Relaxed point defects in Ge2TeSe7Li8 (Pmn21)

Each is one defect in a periodic cell, named by the atoms that it adds and removes. Nearby atoms may have rearranged, and its site needn't be the most stable one. Unless it was free, the lattice is the bulk crystal's, which may come from another functional.

One interstitial Ge atom (Ge9Li32Se28Te4, charge +2), loosely relaxed in r2SCAN+rVV10:
73
Lattice="-8.2902 0 8.1345 -8.2902 0 -8.1345 0 -12.311 0" pbc="T T T"
Li -10.069 -4.611 -6.321
Se -8.218 -6.477 -6.2
Ge -7.942 -9.673 -5.908
Te -8.231 -0.235 -5.851
Se -10.445 -9.47 -4.174
Se -6.14 -9.4 -4.164
Se -6.175 -3.445 -4.121
Se -10.421 -3.347 -4.107
Li -10.559 -7.605 -2.362
Li -5.982 -7.575 -2.296
Li -10.525 -1.619 -2.263
Li -6.141 -1.635 -2.329
Se -8.266 -6.386 -2.105
Se -4.109 -5.87 -2.097
Se -12.393 -5.843 -2.078
Se -8.328 -0.304 -2.035
Te -12.486 -12.007 -1.897
Te -4.208 -12.024 -1.946
Li -9.996 -10.698 -1.865
Li -6.658 -10.718 -1.85
Li -14.677 -4.594 -1.827
Li -10.085 -4.608 -1.835
Li -6.423 -4.627 -1.811
Se -10.314 -8.871 -0.129
Se -6.285 -8.904 -0.132
Se -2.058 -8.878 -0.129
Ge -8.289 -7.635 -0.084
Se -14.706 -9.086 -0.001
Se -10.284 -2.827 -0.019
Se -6.266 -2.792 -0.04
Se -1.995 -2.798 0.002
Se -14.534 -2.702 -0.023
Ge -8.286 -1.546 0.018
Li -14.331 -11.714 0.384
Li -2.159 -10.759 1.595
Li -10.188 -10.672 1.643
Li -6.419 -10.643 1.693
Li -14.686 -4.609 1.727
Li -6.458 -4.616 1.722
Li -10.02 -4.601 1.773
Se -12.392 -12.048 1.942
Se -12.359 -5.783 1.937
Se -4.229 -12.011 2.015
Se -8.251 -6.433 1.958
Se -4.1 -5.799 1.959
Li -14.034 -7.604 2.111
Li -10.561 -7.613 2.133
Li -5.926 -7.584 2.078
Li -2.367 -7.624 2.175
Li -10.677 -1.608 2.226
Li -5.907 -1.616 2.237
Te -8.296 -0.236 2.226
Li -14.014 -1.654 2.343
Li -2.537 -1.592 2.252
Ge -12.433 -10.79 3.938
Se -10.483 -9.457 3.921
Se -6.111 -9.33 3.93
Ge -4.196 -10.715 4.007
Ge -12.409 -4.63 4.019
Ge -4.136 -4.619 4.02
Se -10.409 -3.367 4.03
Se -6.178 -3.421 4.006
Li -10.621 -7.637 5.694
Li -6.123 -1.599 5.732
Li -5.896 -7.59 5.757
Li -10.544 -1.604 5.824
Li -6.7 -10.62 5.974
Se -8.236 -6.412 5.993
Se -8.321 -0.252 6.122
Li -10.073 -10.676 6.183
Li -10.109 -4.62 6.284
Ge -8.35 -7.61 7.989
Ge -8.304 -1.547 8.116

One interstitial Ge atom (Ge9Li32Se28Te4, charge +3, atomic moments summing to 0.6 μB), loosely relaxed in r2SCAN+rVV10:
73
Lattice="-8.2902 0 8.1345 -8.2902 0 -8.1345 0 -12.311 0" pbc="T T T"
Ge -8.289 -1.542 -8.128
Se -8.288 -6.436 -6.082
Te -8.288 -0.315 -5.844
Se -10.501 -3.411 -4.195
Se -6.072 -3.411 -4.196
Se -10.421 -9.308 -4.121
Se -6.156 -9.309 -4.121
Ge -8.289 -8.031 -4.146
Li -10.483 -1.623 -2.404
Li -6.094 -1.623 -2.405
Li -10.92 -7.696 -2.189
Li -5.655 -7.696 -2.19
Se -8.288 -6.447 -2.19
Se -12.521 -5.833 -2.101
Se -4.055 -5.832 -2.1
Se -8.288 -0.319 -2.099
Te -12.441 -12.036 -1.893
Te -4.135 -12.038 -1.892
Li -9.974 -10.772 -1.923
Li -6.602 -10.772 -1.922
Li -10.277 -4.587 -1.934
Li -6.299 -4.587 -1.935
Se -14.562 -8.991 -0.051
Se -10.3 -8.998 -0.124
Se -6.274 -8.998 -0.125
Se -2.014 -8.992 -0.051
Ge -8.287 -7.804 -0.101
Se -14.555 -2.78 -0.078
Se -10.308 -2.808 -0.12
Se -6.269 -2.808 -0.12
Se -2.023 -2.78 -0.078
Ge -8.289 -1.567 -0.053
Li -10.09 -4.595 1.647
Li -6.485 -4.595 1.647
Li -10.134 -10.725 1.707
Li -6.442 -10.725 1.706
Li -14.587 -4.584 1.693
Li -1.987 -4.584 1.693
Li -14.692 -10.742 1.776
Li -1.884 -10.742 1.776
Se -8.287 -6.411 1.777
Se -4.162 -11.929 1.95
Se -12.347 -5.852 1.924
Se -4.227 -5.852 1.924
Se -12.414 -11.929 1.951
Li -13.971 -7.692 2.055
Li -2.603 -7.691 2.054
Li -10.551 -7.642 2.138
Li -6.024 -7.642 2.138
Li -14.096 -1.586 2.18
Li -10.743 -1.631 2.169
Li -5.832 -1.632 2.168
Li -2.48 -1.586 2.181
Te -8.286 -0.324 2.204
Se -10.326 -3.423 3.943
Se -6.249 -3.423 3.943
Ge -12.213 -10.841 4.018
Ge -4.364 -10.841 4.017
Se -10.345 -9.444 3.986
Se -6.232 -9.444 3.986
Ge -12.34 -4.642 3.974
Ge -4.233 -4.642 3.974
Li -10.446 -1.637 5.735
Li -6.13 -1.637 5.735
Li -10.553 -7.638 5.84
Li -6.023 -7.638 5.839
Se -8.288 -0.301 6.096
Se -8.288 -6.4 6.235
Li -9.947 -10.738 6.262
Li -6.629 -10.738 6.262
Li -10.1 -4.577 6.277
Li -6.475 -4.577 6.277
Ge -8.288 -7.8 8.114

One interstitial Ge atom (Ge9Li32Se28Te4, charge +1, atomic moments summing to 0.6 μB), relaxed in r2SCAN+rVV10:
73
Lattice="-8.2902 0 8.1345 -8.2902 0 -8.1345 0 -12.311 0" pbc="T T T"
Ge -8.284 -1.537 -8.119
Li -10.061 -4.616 -6.333
Se -8.213 -6.482 -6.202
Te -8.27 -0.268 -5.807
Ge -8.075 -9.629 -5.695
Se -10.277 -9.512 -4.241
Se -6.132 -9.403 -4.099
Se -10.421 -3.354 -4.107
Se -6.156 -3.425 -4.114
Li -10.496 -7.639 -2.428
Li -5.989 -7.579 -2.299
Li -10.579 -1.6 -2.261
Li -6.104 -1.62 -2.309
Se -8.26 -6.358 -2.094
Se -12.398 -5.922 -2.145
Se -4.108 -5.883 -2.095
Se -8.329 -0.332 -2.027
Te -4.174 -12.004 -1.906
Li -10.013 -10.728 -1.897
Te -12.516 -11.981 -1.84
Li -6.649 -10.725 -1.846
Li -14.663 -4.619 -1.823
Li -10.125 -4.63 -1.846
Li -6.41 -4.627 -1.823
Se -14.517 -8.893 -0.224
Se -10.292 -8.876 -0.154
Se -1.987 -8.883 -0.153
Se -6.281 -8.895 -0.129
Ge -8.28 -7.624 -0.087
Se -10.313 -2.855 -0.032
Se -14.554 -2.759 0.002
Se -6.283 -2.823 -0.041
Se -1.989 -2.786 0.013
Ge -8.309 -1.59 0.012
Li -14.339 -11.35 0.537
Li -2.204 -10.809 1.509
Li -10.198 -10.686 1.627
Li -6.429 -10.683 1.658
Li -6.452 -4.624 1.738
Li -14.687 -4.635 1.757
Li -10.06 -4.614 1.772
Se -8.264 -6.411 1.947
Se -12.402 -12.033 1.972
Se -4.26 -12.045 2.019
Se -12.372 -5.834 1.971
Se -4.105 -5.825 1.951
Li -14.086 -7.672 2.076
Li -10.544 -7.641 2.142
Li -5.957 -7.611 2.105
Li -2.327 -7.63 2.142
Li -10.72 -1.616 2.206
Li -5.913 -1.624 2.227
Te -8.318 -0.268 2.213
Li -14.05 -1.625 2.312
Li -2.551 -1.586 2.26
Se -10.392 -9.475 3.924
Se -6.323 -9.386 3.866
Ge -12.39 -10.763 3.975
Ge -4.268 -10.664 4.008
Ge -12.41 -4.641 4.027
Ge -4.123 -4.634 4.006
Se -10.42 -3.364 4.028
Se -6.153 -3.414 4.015
Li -5.99 -7.603 5.634
Li -10.562 -7.626 5.69
Li -10.52 -1.59 5.838
Li -6.092 -1.599 5.786
Li -6.686 -10.584 5.996
Se -8.268 -6.338 6.022
Se -8.293 -0.256 6.145
Li -10.022 -10.678 6.181
Li -10.133 -4.602 6.308
Ge -8.251 -7.634 7.98

Se in place of one Li atom (Ge8Li31Se29Te4, charge +1), loosely relaxed in r2SCAN+rVV10:
72
Lattice="-8.2902 0 8.1345 -8.2902 0 -8.1345 0 -12.311 0" pbc="T T T"
Ge -8.386 -1.356 -7.944
Li -6.547 -10.646 -6.399
Se -8.346 -6.431 -6.211
Li -6.056 -7.694 -5.926
Te -8.54 -0.078 -5.792
Se -10.484 -9.423 -4.253
Se -10.424 -3.332 -4.205
Se -6.167 -9.469 -4.127
Se -6.23 -3.627 -4.119
Li -10.529 -7.657 -2.422
Li -10.486 -1.596 -2.353
Li -14.185 -7.679 -2.314
Li -5.879 -7.74 -2.307
Li -6.219 -1.731 -2.33
Te -4.136 -12.26 -2.235
Se -8.177 -6.434 -2.138
Se -12.338 -5.877 -2.108
Se -4.058 -5.947 -2.075
Te -12.406 -11.98 -1.966
Li -9.949 -10.684 -2.013
Li -10 -4.633 -1.97
Se -8.287 -0.32 -1.955
Li -6.504 -10.785 -1.873
Li -14.607 -4.763 -1.917
Li -6.319 -4.841 -1.474
Se -10.267 -8.922 -0.185
Se -2.062 -8.864 -0.205
Se -6.266 -8.967 -0.063
Se -14.602 -8.904 -0.072
Ge -8.255 -7.682 -0.113
Se -10.312 -2.901 -0.127
Se -1.927 -2.826 -0.081
Se -6.278 -2.826 0.018
Ge -8.332 -1.61 0.052
Se -14.474 -2.554 0.306
Se -12.46 -11.684 1.627
Li -10.061 -10.678 1.622
Li -2.14 -10.633 1.577
Li -10.162 -4.701 1.648
Li -14.756 -4.769 1.702
Li -1.849 -4.616 1.716
Li -6.548 -10.706 1.781
Li -6.529 -4.61 1.849
Se -4.308 -11.948 1.926
Se -8.31 -6.445 1.911
Se -12.467 -5.971 1.962
Se -4.194 -5.816 1.967
Li -10.592 -7.706 2.09
Li -2.381 -7.627 2.091
Li -10.963 -1.67 2.068
Li -2.604 -1.537 2.133
Li -5.991 -7.655 2.183
Li -5.906 -1.578 2.262
Te -8.41 -0.388 2.318
Se -13.61 -1.809 2.386
Ge -12.447 -10.699 3.845
Se -10.411 -9.492 3.893
Se -10.446 -3.47 3.911
Ge -4.202 -10.685 3.957
Se -6.208 -9.42 4.002
Ge -12.394 -4.79 4.01
Ge -4.105 -4.622 4.012
Se -6.138 -3.376 4.104
Li -10.504 -7.665 5.67
Li -10.328 -1.68 5.71
Li -6.06 -1.44 5.687
Se -8.22 -6.393 6.026
Li -10.054 -10.733 6.179
Li -10.061 -4.645 6.224
Se -8.247 -0.273 6.206
Li -6.576 -10.653 6.254
Ge -8.314 -7.66 8.032

Se in place of one Li atom (Ge8Li31Se29Te4, charge +3), loosely relaxed in r2SCAN+rVV10:
72
Lattice="-8.2902 0 8.1345 -8.2902 0 -8.1345 0 -12.311 0" pbc="T T T"
Se -8.308 -6.481 -6.181
Te -8.29 -0.402 -5.74
Se -10.284 -9.526 -4.222
Se -6.239 -9.488 -4.166
Ge -12.305 -10.768 -4.078
Ge -4.203 -10.668 -4.093
Ge -12.353 -4.687 -4.111
Se -10.311 -3.499 -4.121
Se -6.347 -3.527 -4.085
Li -10.522 -7.695 -2.417
Li -5.984 -7.685 -2.39
Li -10.481 -1.663 -2.344
Se -4.155 -5.859 -2.178
Li -6.041 -1.662 -2.197
Se -8.251 -6.41 -2.095
Se -12.394 -5.958 -2.119
Se -8.241 -0.374 -2.061
Te -4.154 -12.015 -1.916
Li -9.882 -10.725 -1.904
Li -6.62 -10.705 -1.868
Te -12.357 -12.015 -1.83
Li -10.103 -4.696 -1.812
Li -6.405 -4.879 -1.409
Se -10.279 -8.919 -0.158
Se -2.07 -8.819 -0.199
Se -14.606 -8.912 -0.135
Se -6.234 -8.888 -0.127
Ge -8.266 -7.67 -0.077
Se -2.035 -2.874 -0.09
Se -10.294 -2.848 -0.06
Ge -0.163 -1.51 -0.052
Se -6.249 -2.869 0.022
Ge -8.272 -1.619 -0.009
Se -14.582 -2.656 0.066
Li -6.196 -10.718 1.622
Li -2.114 -10.478 1.577
Li -14.826 -4.787 1.624
Li -14.732 -10.589 1.685
Li -9.937 -10.541 1.694
Li -1.81 -4.721 1.725
Li -10.069 -4.635 1.718
Se -12.455 -11.871 1.913
Se -12.488 -5.803 1.876
Li -6.517 -4.648 1.875
Se -3.945 -12.101 2.038
Se -8.309 -6.476 1.979
Se -4.16 -5.839 1.956
Li -10.662 -7.632 2.069
Li -10.693 -1.511 2.1
Li -14.266 -7.678 2.161
Li -5.964 -7.673 2.164
Li -2.351 -7.637 2.169
Li -2.659 -1.917 2.232
Li -5.809 -1.594 2.198
Te -8.215 -0.243 2.177
Se -14.182 -1.682 2.338
Se -6.039 -9.545 3.921
Se -10.494 -9.424 3.904
Ge -12.448 -4.671 3.936
Se -10.547 -3.303 3.919
Se -6.044 -3.349 4.064
Li -6.032 -1.393 5.588
Li -5.952 -7.729 5.724
Li -10.592 -7.61 5.686
Li -10.559 -1.591 5.757
Se -8.274 -6.405 5.998
Li -6.362 -4.823 6.079
Li -10.105 -4.634 6.142
Se -8.313 -0.283 6.097
Li -6.526 -10.68 6.203
Li -10.013 -10.619 6.163
Ge -8.311 -7.642 8.024

Se in place of one Li atom (Ge8Li31Se29Te4, charge -1), loosely relaxed in r2SCAN+rVV10:
72
Lattice="-8.2902 0 8.1345 -8.2902 0 -8.1345 0 -12.311 0" pbc="T T T"
Li -6.484 -10.688 -6.297
Se -8.247 -6.361 -6.234
Te -8.414 -0.258 -6.031
Li -10.517 -7.652 -5.931
Se -10.446 -3.387 -4.222
Se -10.444 -9.481 -4.135
Se -6.132 -9.323 -4.1
Se -6.186 -3.71 -4.135
Li -5.989 -1.457 -2.801
Li -10.49 -1.639 -2.374
Li -10.619 -7.68 -2.327
Li -5.959 -7.663 -2.244
Se -8.274 -6.435 -2.094
Se -12.443 -5.871 -2.141
Se -8.29 -0.331 -2.098
Se -4.105 -5.965 -2.009
Te -12.478 -12.104 -1.93
Te -4.123 -11.886 -1.878
Li -10.018 -10.76 -1.886
Li -6.619 -10.702 -1.945
Li -10.12 -4.647 -1.946
Li -6.392 -4.668 -1.778
Se -14.691 -2.933 -0.279
Se -6.199 -2.762 -0.153
Se -14.589 -8.967 -0.062
Se -6.333 -8.984 -0.064
Se -10.301 -8.942 -0.07
Se -2.001 -8.896 -0.065
Ge -8.298 -7.677 -0.074
Se -10.256 -2.886 -0.12
Se -2.098 -2.821 -0.121
Ge -8.259 -1.596 -0.068
Li -14.621 -4.567 1.604
Li -6.391 -4.622 1.594
Li -2.004 -10.715 1.674
Li -10.108 -4.671 1.693
Li -1.825 -4.61 1.65
Li -6.484 -10.728 1.792
Li -10.043 -10.643 1.819
Se -12.405 -11.643 1.922
Se -8.238 -6.397 1.912
Se -4.11 -5.934 1.941
Se -4.235 -11.939 1.964
Se -12.37 -5.978 1.971
Li -5.844 -1.593 2.123
Li -2.518 -1.552 2.105
Li -10.511 -7.65 2.192
Li -5.972 -7.681 2.179
Li -14.277 -7.637 2.16
Li -10.972 -1.781 2.209
Te -8.347 -0.401 2.217
Se -13.342 -1.507 2.913
Ge -4.142 -4.67 3.947
Se -6.149 -3.428 3.853
Ge -4.181 -10.728 4.02
Se -6.176 -9.443 4.022
Se -10.31 -9.344 4.039
Ge -12.373 -4.817 4.046
Se -10.353 -3.585 4.016
Ge -12.369 -10.531 4.057
Li -6.18 -1.663 5.702
Li -10.602 -1.628 5.687
Li -5.961 -7.69 5.85
Li -10.581 -7.665 5.859
Se -8.288 -6.49 6.009
Se -8.348 -0.327 6.015
Li -6.553 -4.658 6.091
Li -6.633 -10.764 6.258
Li -9.938 -10.679 6.266
Li -10.091 -4.684 6.324
Ge -8.271 -7.666 8.064
Ge -8.323 -1.605 8.064

Se in place of one Li atom (Ge8Li31Se29Te4, charge -3), relaxed in r2SCAN+rVV10:
72
Lattice="-8.2902 0 8.1345 -8.2902 0 -8.1345 0 -12.311 0" pbc="T T T"
Li -6.558 -10.665 -6.208
Se -8.289 -6.278 -6.238
Te -8.4 -0.335 -6.072
Li -10.438 -7.701 -5.902
Li -6.171 -7.736 -5.766
Se -10.456 -3.389 -4.229
Se -10.29 -9.547 -4.14
Se -6.898 -9.434 -4.073
Se -6.184 -3.694 -4.102
Ge -4.132 -9.867 -3.905
Li -5.897 -1.301 -3.05
Li -6.104 -7.777 -2.417
Li -10.506 -7.729 -2.353
Li -10.54 -1.623 -2.359
Se -12.426 -5.956 -2.171
Se -4.104 -6.132 -2.095
Se -8.277 -0.423 -2.134
Li -6.658 -10.72 -1.969
Se -8.29 -6.349 -2.038
Li -10.147 -4.662 -1.964
Te -12.46 -12.044 -1.865
Te -4.146 -11.727 -1.929
Li -9.941 -10.767 -1.879
Li -6.319 -4.723 -1.812
Li -1.895 -4.725 -1.844
Se -14.669 -2.981 -0.237
Se -2.148 -2.861 -0.165
Se -6.336 -8.945 -0.067
Se -1.982 -8.884 -0.096
Se -10.254 -2.95 -0.141
Se -6.151 -2.842 -0.142
Ge -8.22 -1.699 -0.128
Se -14.607 -8.931 -0.033
Se -10.283 -8.931 -0.037
Ge -8.3 -7.632 -0.046
Li -1.999 -10.745 1.641
Li -6.36 -4.64 1.623
Li -1.881 -4.615 1.625
Li -10.208 -4.735 1.694
Li -14.603 -4.588 1.672
Li -6.477 -10.735 1.768
Li -10.011 -10.635 1.927
Se -8.238 -6.312 1.919
Se -4.231 -11.944 2.024
Se -12.408 -6.136 2.038
Se -4.115 -6.008 1.973
Se -12.424 -11.293 2.091
Li -5.828 -1.591 2.11
Li -2.54 -1.545 2.056
Te -8.34 -0.44 2.126
Li -6.063 -7.713 2.23
Li -10.85 -1.773 2.152
Li -10.385 -7.748 2.387
Se -13.099 -1.171 2.763
Ge -4.13 -4.704 3.95
Se -6.114 -3.421 3.888
Se -6.306 -9.507 4.029
Se -9.613 -9.435 4.039
Ge -12.432 -4.853 4.04
Se -10.404 -3.615 4.006
Ge -4.164 -10.642 4.057
Li -10.737 -1.543 5.619
Li -10.439 -7.789 5.681
Li -6.056 -7.72 5.819
Li -6.104 -1.645 5.77
Se -8.349 -0.422 5.991
Se -8.276 -6.375 6.054
Li -6.477 -4.667 6.121
Li -9.925 -10.712 6.16
Li -6.696 -10.768 6.275
Ge -8.343 -1.69 8.023
Ge -8.278 -7.612 8.075

Se in place of one Li atom (Ge8Li31Se29Te4, charge +2, atomic moments summing to 0.6 μB), loosely relaxed in r2SCAN+rVV10:
72
Lattice="-8.2902 0 8.1345 -8.2902 0 -8.1345 0 -12.311 0" pbc="T T T"
Ge -8.367 -1.401 -7.976
Li -6.55 -10.572 -6.425
Se -8.371 -6.452 -6.216
Li -6.067 -7.674 -5.91
Te -8.435 -0.168 -5.685
Se -10.398 -9.473 -4.293
Se -10.382 -3.399 -4.174
Se -6.204 -9.48 -4.124
Se -6.33 -3.637 -4.073
Li -10.484 -7.662 -2.462
Te -4.144 -12.267 -2.26
Li -14.182 -7.694 -2.348
Li -5.887 -7.731 -2.306
Li -6.207 -1.757 -2.265
Li -10.476 -1.627 -2.349
Se -8.176 -6.43 -2.124
Se -12.336 -5.917 -2.124
Se -4.071 -5.921 -2.096
Li -9.911 -10.69 -1.992
Se -8.27 -0.331 -1.969
Te -12.368 -11.994 -1.945
Li -10.016 -4.659 -1.917
Li -6.497 -10.783 -1.846
Li -6.326 -4.844 -1.464
Se -10.278 -8.914 -0.21
Se -2.055 -8.866 -0.243
Se -6.255 -8.953 -0.066
Se -14.587 -8.87 -0.082
Ge -8.259 -7.684 -0.104
Se -10.331 -2.883 -0.105
Se -1.922 -2.82 -0.07
Se -6.292 -2.849 0.043
Ge -8.333 -1.619 0.048
Se -14.47 -2.52 0.376
Li -2.151 -10.565 1.54
Se -12.51 -11.698 1.633
Li -10.062 -10.644 1.603
Li -6.463 -10.713 1.745
Li -14.816 -4.77 1.72
Li -10.166 -4.688 1.666
Li -1.86 -4.651 1.717
Se -4.182 -12.015 1.934
Se -8.334 -6.466 1.932
Se -12.514 -5.915 1.948
Li -6.563 -4.627 1.874
Se -4.207 -5.811 1.955
Li -10.648 -7.684 2.053
Li -2.405 -7.631 2.06
Li -10.941 -1.586 2.068
Li -6 -7.655 2.184
Li -2.617 -1.691 2.191
Li -5.895 -1.588 2.25
Te -8.379 -0.339 2.29
Se -13.778 -1.713 2.524
Ge -12.472 -10.689 3.84
Se -10.45 -9.47 3.86
Se -10.521 -3.402 3.891
Ge -4.127 -10.726 3.965
Se -6.135 -9.468 3.978
Ge -12.446 -4.748 4.001
Ge -4.097 -4.644 4.013
Se -6.11 -3.363 4.111
Li -10.52 -7.646 5.635
Li -10.315 -1.653 5.705
Li -6.045 -1.415 5.661
Se -8.227 -6.393 5.999
Li -10.063 -10.708 6.124
Li -6.31 -4.805 6.167
Li -10.068 -4.637 6.18
Se -8.232 -0.239 6.247
Li -6.521 -10.638 6.265
Ge -8.312 -7.648 8.01

Se in place of one Ge atom (Ge7Li32Se29Te4, charge +2), relaxed in r2SCAN+rVV10:
72
Lattice="-8.2902 0 8.1345 -8.2902 0 -8.1345 0 -12.311 0" pbc="T T T"
Ge -8.29 -1.805 -7.913
Se -8.291 -6.455 -6.151
Te -8.288 -0.026 -5.741
Se -10.572 -9.373 -4.233
Se -6.01 -9.375 -4.235
Se -10.447 -3.407 -4.162
Se -6.134 -3.406 -4.163
Se -8.291 -0.393 -3.133
Li -10.517 -1.626 -2.442
Li -6.064 -1.626 -2.443
Li -10.654 -7.661 -2.347
Li -5.929 -7.661 -2.349
Li -9.939 -10.705 -2.175
Li -6.645 -10.705 -2.177
Se -8.292 -6.466 -2.136
Se -12.452 -5.841 -2.089
Se -4.132 -5.84 -2.087
Te -12.39 -12.042 -1.897
Te -4.193 -12.041 -1.897
Li -10.098 -4.696 -1.946
Li -6.487 -4.694 -1.948
Se -10.268 -9.02 -0.193
Se -6.314 -9.019 -0.195
Se -14.536 -8.817 -0.132
Se -2.045 -8.819 -0.13
Ge -8.291 -7.721 -0.124
Se -14.534 -2.912 0.048
Se -2.047 -2.912 0.049
Se -10.259 -2.837 -0.038
Se -6.321 -2.838 -0.039
Se -8.291 -1.515 0.004
Li -10.231 -10.713 1.643
Li -6.344 -10.715 1.637
Li -14.476 -10.571 1.652
Li -2.098 -10.571 1.656
Li -14.733 -4.726 1.798
Li -10.039 -4.692 1.838
Li -6.543 -4.692 1.837
Li -1.849 -4.726 1.799
Se -8.291 -6.529 1.931
Se -12.413 -12.012 1.965
Se -4.162 -12.012 1.964
Se -12.357 -5.831 1.972
Se -4.225 -5.831 1.971
Li -10.598 -7.74 2.126
Li -5.984 -7.741 2.125
Li -14.212 -7.596 2.119
Li -2.371 -7.596 2.12
Li -14.062 -1.588 2.234
Li -2.514 -1.586 2.235
Li -10.81 -1.607 2.286
Li -5.766 -1.608 2.284
Te -8.288 -0.302 2.309
Ge -12.371 -10.745 4.003
Ge -4.21 -10.745 4.003
Se -10.311 -9.57 3.964
Se -6.272 -9.573 3.961
Ge -12.39 -4.627 4.016
Ge -4.191 -4.626 4.015
Se -10.39 -3.347 4.039
Se -6.192 -3.347 4.037
Li -10.579 -7.648 5.708
Li -6.005 -7.649 5.704
Li -10.451 -1.58 5.929
Li -6.132 -1.58 5.926
Se -8.292 -6.396 6.023
Li -10.078 -10.656 6.325
Li -6.504 -10.656 6.324
Li -10.111 -4.666 6.275
Li -6.471 -4.666 6.274
Se -8.291 -0.175 6.653
Ge -8.291 -7.62 8.056

Se in place of one Ge atom (Ge7Li32Se29Te4, charge +1, atomic moments summing to 0.6 μB), loosely relaxed in r2SCAN+rVV10:
72
Lattice="-8.2902 0 8.1345 -8.2902 0 -8.1345 0 -12.311 0" pbc="T T T"
Ge -8.291 -1.629 -8.034
Se -8.29 -6.441 -6.172
Te -8.29 -0.22 -5.812
Se -10.499 -9.399 -4.206
Se -6.082 -9.399 -4.208
Se -10.45 -3.409 -4.148
Se -6.13 -3.408 -4.15
Se -8.291 -0.398 -2.632
Li -10.627 -7.662 -2.356
Li -5.957 -7.661 -2.358
Li -10.549 -1.619 -2.394
Li -6.033 -1.619 -2.395
Li -9.924 -10.731 -2.077
Li -6.658 -10.731 -2.078
Se -8.292 -6.426 -2.107
Se -12.453 -5.876 -2.099
Se -4.131 -5.875 -2.1
Te -12.417 -12.008 -1.892
Te -4.165 -12.006 -1.894
Li -10.133 -4.674 -1.908
Li -6.451 -4.674 -1.91
Se -10.277 -8.98 -0.169
Se -6.304 -8.979 -0.17
Se -14.566 -8.884 -0.127
Se -2.015 -8.884 -0.125
Ge -8.291 -7.697 -0.104
Se -14.561 -2.857 0.001
Se -2.02 -2.857 0.002
Se -10.341 -2.835 -0.034
Se -6.241 -2.836 -0.036
Se -8.29 -1.527 -0.037
Li -10.241 -10.706 1.657
Li -6.336 -10.707 1.654
Li -14.622 -10.648 1.693
Li -1.956 -10.648 1.695
Li -14.745 -4.673 1.761
Li -10.076 -4.673 1.804
Li -6.504 -4.674 1.803
Li -1.836 -4.673 1.762
Se -8.29 -6.487 1.939
Se -12.438 -11.988 1.975
Se -4.14 -11.988 1.975
Se -12.392 -5.853 1.959
Se -4.188 -5.853 1.959
Li -10.603 -7.71 2.125
Li -5.978 -7.71 2.124
Li -14.24 -7.629 2.121
Li -2.34 -7.629 2.122
Li -14.108 -1.584 2.227
Li -2.471 -1.584 2.229
Li -10.806 -1.59 2.271
Li -5.772 -1.591 2.268
Te -8.288 -0.283 2.309
Se -6.218 -9.512 3.948
Ge -12.407 -10.721 4.007
Ge -4.174 -10.721 4.007
Se -10.364 -9.511 3.95
Ge -12.407 -4.653 4.008
Ge -4.174 -4.654 4.008
Se -10.41 -3.373 4.019
Se -6.171 -3.373 4.018
Li -10.578 -7.661 5.736
Li -6.006 -7.661 5.734
Li -10.499 -1.602 5.873
Li -6.084 -1.603 5.871
Se -8.292 -6.399 6.031
Li -10.002 -10.687 6.255
Li -6.58 -10.687 6.254
Li -10.121 -4.648 6.291
Li -6.462 -4.648 6.289
Se -8.291 -0.28 6.263
Ge -8.291 -7.641 8.053

Te in place of one Li atom (Ge8Li31Se28Te5, charge +1), loosely relaxed in r2SCAN+rVV10:
72
Lattice="-8.2902 0 8.1345 -8.2902 0 -8.1345 0 -12.311 0" pbc="T T T"
Ge -8.368 -1.396 -7.931
Li -6.655 -10.606 -6.391
Se -8.399 -6.413 -6.242
Li -6.132 -7.66 -5.897
Te -8.607 -0.079 -5.789
Se -10.515 -9.396 -4.295
Se -10.452 -3.332 -4.226
Se -6.178 -9.446 -4.099
Se -6.173 -3.688 -4.027
Te -4.112 -0.187 -2.7
Li -10.522 -7.626 -2.461
Li -10.431 -1.598 -2.384
Li -14.166 -7.651 -2.298
Li -5.874 -7.734 -2.261
Li -6.328 -1.79 -2.274
Se -8.152 -6.425 -2.151
Te -12.378 -12.023 -2.058
Li -9.961 -10.663 -2.056
Se -12.331 -5.857 -2.075
Se -4.03 -6.002 -1.999
Li -9.992 -4.625 -1.985
Li -6.409 -10.841 -1.875
Se -8.268 -0.279 -1.897
Li -14.608 -4.688 -1.783
Li -6.283 -4.797 -1.506
Se -10.276 -8.909 -0.222
Se -2.053 -8.891 -0.243
Se -6.276 -8.997 -0.052
Ge -8.253 -7.687 -0.141
Se -10.301 -2.891 -0.127
Se -1.964 -2.796 -0.114
Se -14.602 -8.879 -0.046
Se -6.277 -2.808 0.076
Ge -8.33 -1.596 0.095
Se -14.52 -2.607 0.285
Se -12.489 -11.492 1.462
Li -10.047 -10.66 1.575
Li -2.173 -10.626 1.553
Li -10.197 -4.76 1.597
Li -1.908 -4.596 1.687
Li -6.597 -10.69 1.816
Li -14.792 -4.726 1.752
Se -4.359 -11.921 1.857
Se -8.325 -6.463 1.886
Li -6.569 -4.604 1.89
Li -10.605 -7.696 2.045
Li -2.42 -7.617 2.034
Se -12.503 -5.999 1.996
Se -4.236 -5.807 1.993
Li -2.663 -1.532 2.099
Li -6.015 -7.656 2.185
Li -10.809 -1.842 2.163
Li -5.924 -1.556 2.348
Te -8.448 -0.379 2.375
Te -13.528 -1.543 2.627
Ge -12.439 -10.579 3.683
Ge -4.227 -10.672 3.899
Se -10.389 -9.448 3.873
Se -10.339 -3.662 3.941
Se -6.227 -9.404 4.022
Ge -4.14 -4.613 4.042
Ge -12.354 -4.877 4.07
Se -6.165 -3.368 4.152
Li -10.128 -1.759 5.621
Li -10.47 -7.652 5.666
Li -6.043 -1.544 5.912
Se -8.196 -6.384 6.01
Li -10.004 -10.742 6.115
Li -6.51 -10.654 6.286
Li -10.048 -4.694 6.31
Se -8.212 -0.238 6.25
Ge -8.316 -7.652 8.006
